Relaxed structures from a DFT study of gaseous HfEtCl3; name: trichloro(ethyl)hafnium

They can include metastable forms and fragments. An ion may have rearranged or come apart. Learned potentials proposed many of the starting structures.

The neutral form of HfEtCl3 (2 C, 3 Cl, 5 H and 1 Hf atoms, singlet), relaxed in ωB97X-D3(BJ):
11
pbc="F F F"
Hf 0.873 0.943 -0.96
C -0.926 -0.463 1.093
C -0.016 -0.837 -0.089
H -1.385 -1.346 1.547
H -0.369 0.052 1.881
H -1.739 0.199 0.78
H -0.582 -1.369 -0.865
H 0.784 -1.517 0.232
Cl 2.188 0.195 -2.729
Cl -0.939 2.235 -1.655
Cl 2.111 1.907 0.765

The cation of HfEtCl3 (2 C, 3 Cl, 5 H and 1 Hf atoms, charge +1, doublet), relaxed in ωB97X-D3(BJ):
11
pbc="F F F"
Hf 0.729 0.988 -0.84
C -0.735 -0.408 1.051
C -0.098 -1.166 -0.064
H -1.58 -1.029 1.402
H -0.074 -0.229 1.898
H -1.251 0.524 0.754
H -0.666 -1.367 -0.977
H 0.743 -1.827 0.134
Cl 2.165 0.277 -2.454
Cl -1.043 2.12 -1.724
Cl 1.81 2.117 0.821

The anion of HfEtCl3 (2 C, 3 Cl, 5 H and 1 Hf atoms, charge -1, doublet), relaxed in ωB97X-D3(BJ):
11
pbc="F F F"
Hf 0.435 -1.549 0.251
C -0.884 1.258 -0.09
C 0.519 0.647 -0.253
H -0.922 2.33 -0.327
H -1.61 0.761 -0.744
H -1.246 1.145 0.938
H 0.87 0.788 -1.283
H 1.231 1.166 0.4
Cl -0.72 -2.097 -1.818
Cl 2.094 -3.331 0.29
Cl 0.234 -1.119 2.636
